Crystal record: MgIn2N (P63/mmc)

This crystal was built from MgSc2N (P63/mmc; itself a constructed crystal) by replacing Sc by In.

VASP relaxed the cell in r2SCAN, with PBE PAW potentials (N, Mg, In_d), a 520 eV cutoff, Gaussian smearing of 0.1 eV. A copy was also relaxed with the machine-learned potential SevenNet-0.

Computing times, on virtual CPUs of a shared Intel Xeon server
Method | k-points | One run
r2SCAN (VASP) | 15×15×3 | not given
r2SCAN (GPAW) | 15×15×3 | 4.9 min on 8 CPUs
MVS (VASP) | 15×15×3 | not given
SevenNet-0 | n/a | under 1 s on 1 CPU
One run is the wall time to compute the 8-atom cell from scratch, at fixed geometry with those k-points, plus any analysis of its bands, orbitals and charges, which differs between methods.

In a related crystal, the density of states at E_F still moved on a denser k-mesh. The density of states is a broadened average over interpolated bands, and can be 20% or more from the value at the Fermi level itself.

The crystal is hexagonal (P63/mmc). Its primitive cell in POSCAR format:
MgIn2N
1.0
-1.6758 2.9025 0
-1.6758 -2.9025 0
0 0 15.0296
N Mg In
2 2 4
Direct
0 0 0
0 0 0.5
0.3333 0.6667 0.25
0.6667 0.3333 0.75
0.3333 0.6667 0.5911
0.6667 0.3333 0.4089
0.6667 0.3333 0.0911
0.3333 0.6667 0.9089

Formation energy (eV/atom): r2SCAN gives 0.071, SevenNet-0 gives 0.304
Volume per atom (Å³): r2SCAN gives 18.28, SevenNet-0 gives 19.91
Bulk modulus (GPa): SevenNet-0 gives 33
Density of states at E_F (states/eV per atom): r2SCAN gives 0.21

It has no band gap in r2SCAN.

At 0 K, SevenNet-0 finds it unstable, with imaginary vibration at the zone centre (down to 163i cm⁻¹). In r2SCAN it is unstable against its elements.